Relaxed structures: monolayer PtS2 on Os(0001)

The learned potential PET-MAD placed the sheet on the contact. DFT then relaxed the sheet and the contact's outer planes.

The sheet on a slab of the contact (Os60Pt7S14), relaxed in r2SCAN+rVV10:
81
Lattice="-1.7616 9.1538 0 -7.0466 -6.1025 0 0 0 27.6764" pbc="T T F"
Os -6.166 -3.56 7.038
Os -3.523 -3.051 7.038
Os -5.285 -1.017 7.038
Os -2.643 -0.508 7.038
Os 0 0 7.038
Os -7.047 1.017 7.038
Os -4.404 1.526 7.038
Os -1.762 2.034 7.038
Os -6.166 3.56 7.038
Os -3.523 4.068 7.038
Os -0.881 4.577 7.038
Os -2.642 6.611 7.038
Os -4.698 -4.068 9.12
Os -6.459 -2.034 9.12
Os -3.817 -1.526 9.12
Os -1.174 -1.017 9.12
Os -5.578 0.509 9.12
Os -2.936 1.017 9.12
Os -0.294 1.526 9.12
Os -7.34 2.543 9.12
Os -4.698 3.051 9.12
Os -2.055 3.56 9.12
Os -3.817 5.594 9.12
Os -1.174 6.103 9.12
Os -6.166 -3.56 11.318
Os -3.523 -3.051 11.318
Os -5.285 -1.017 11.318
Os -2.643 -0.508 11.318
Os 0 0 11.318
Os -7.047 1.017 11.318
Os -4.404 1.526 11.318
Os -1.762 2.034 11.318
Os -6.166 3.56 11.318
Os -3.523 4.068 11.318
Os -0.881 4.577 11.318
Os -2.642 6.611 11.318
Os -4.698 -4.068 13.505
Os -6.459 -2.034 13.505
Os -3.817 -1.526 13.505
Os -1.174 -1.017 13.505
Os -5.578 0.509 13.505
Os -2.936 1.017 13.505
Os -0.294 1.526 13.505
Os -7.34 2.543 13.505
Os -4.698 3.051 13.505
Os -2.055 3.56 13.505
Os -3.817 5.594 13.505
Os -1.174 6.103 13.505
Os -6.174 -3.538 15.581
Os -5.286 -1 15.586
Os -2.615 -0.488 15.6
Os -7.031 1.01 15.586
Os -4.418 1.515 15.586
Os -1.776 2.017 15.579
Os -8.786 3.047 15.58
Os -6.198 3.572 15.6
Os -0.877 4.543 15.598
Os -3.532 -3.018 15.655
Os -3.548 4.044 15.654
Os -2.609 6.601 15.654
S -5.577 0.5 17.55
S -7.423 -2.464 17.759
S -2.093 0.378 17.769
S -7.216 3.582 17.764
S -3.74 -2.599 17.946
S -3.81 3.643 17.943
S -2.135 6.563 17.943
Pt -5.572 -3.546 19.054
Pt -7.337 -0.513 19.114
Pt -3.82 -0.519 19.121
Pt -5.572 2.531 19.117
Pt -2.075 2.525 19.05
Pt -2.036 8.622 19.053
Pt -3.814 5.585 19.282
S -5.606 -1.517 20.339
S -7.309 1.532 20.337
S -3.815 1.486 20.34
S -0.292 1.517 20.271
S -1.946 -1.463 20.437
S -2.039 4.443 20.432
S -5.69 4.62 20.435

The sheet on a slab of the contact (Os72Pt7S14), relaxed in r2SCAN+rVV10:
93
Lattice="-1.7616 9.1538 0 -7.0466 -6.1025 0 0 0 29.8542" pbc="T T F"
Os -4.698 -4.068 7.049
Os -6.459 -2.034 7.049
Os -3.817 -1.526 7.049
Os -1.174 -1.017 7.049
Os -5.578 0.509 7.049
Os -2.936 1.017 7.049
Os -0.294 1.526 7.049
Os -7.34 2.543 7.049
Os -4.698 3.051 7.049
Os -2.055 3.56 7.049
Os -3.817 5.594 7.049
Os -1.174 6.103 7.049
Os -6.166 -3.56 9.133
Os -3.523 -3.051 9.133
Os -5.285 -1.017 9.133
Os -2.643 -0.508 9.133
Os 0 0 9.133
Os -7.047 1.017 9.133
Os -4.404 1.526 9.133
Os -1.762 2.034 9.133
Os -6.166 3.56 9.133
Os -3.523 4.068 9.133
Os -0.881 4.577 9.133
Os -2.642 6.611 9.133
Os -4.698 -4.068 11.299
Os -6.459 -2.034 11.299
Os -3.817 -1.526 11.299
Os -1.174 -1.017 11.299
Os -5.578 0.509 11.299
Os -2.936 1.017 11.299
Os -0.294 1.526 11.299
Os -7.34 2.543 11.299
Os -4.698 3.051 11.299
Os -2.055 3.56 11.299
Os -3.817 5.594 11.299
Os -1.174 6.103 11.299
Os -6.166 -3.56 13.517
Os -3.523 -3.051 13.517
Os -5.285 -1.017 13.517
Os -2.643 -0.508 13.517
Os 0 0 13.517
Os -7.047 1.017 13.517
Os -4.404 1.526 13.517
Os -1.762 2.034 13.517
Os -6.166 3.56 13.517
Os -3.523 4.068 13.517
Os -0.881 4.577 13.517
Os -2.642 6.611 13.517
Os -4.698 -4.068 15.673
Os -6.459 -2.034 15.673
Os -3.817 -1.526 15.673
Os -1.174 -1.017 15.673
Os -5.578 0.509 15.673
Os -2.936 1.017 15.673
Os -0.294 1.526 15.673
Os -7.34 2.543 15.673
Os -4.698 3.051 15.673
Os -2.055 3.56 15.673
Os -3.817 5.594 15.673
Os -1.174 6.103 15.673
Os -6.177 -3.541 17.753
Os -3.53 -3.021 17.818
Os -5.289 -0.995 17.752
Os -2.617 -0.487 17.769
Os -7.023 1.008 17.753
Os -4.423 1.51 17.753
Os -1.773 2.016 17.752
Os -8.786 3.05 17.753
Os -6.197 3.57 17.768
Os -3.547 4.046 17.817
Os -0.874 4.545 17.768
Os -2.612 6.601 17.817
S -5.575 0.502 19.735
S -7.42 -2.466 19.936
S -2.091 0.382 19.943
S -7.223 3.582 19.939
S -3.742 -2.595 20.118
S -3.814 3.639 20.114
S -2.131 6.562 20.114
Pt -5.573 -3.543 21.23
Pt -2.078 2.524 21.226
Pt -2.036 8.621 21.228
Pt -7.331 -0.511 21.286
Pt -3.826 -0.513 21.291
Pt -5.576 2.525 21.287
Pt -3.815 5.585 21.446
S -0.293 1.517 22.445
S -5.606 -1.516 22.512
S -7.311 1.53 22.51
S -3.818 1.488 22.512
S -1.941 -1.474 22.614
S -2.053 4.443 22.607
S -5.684 4.628 22.609
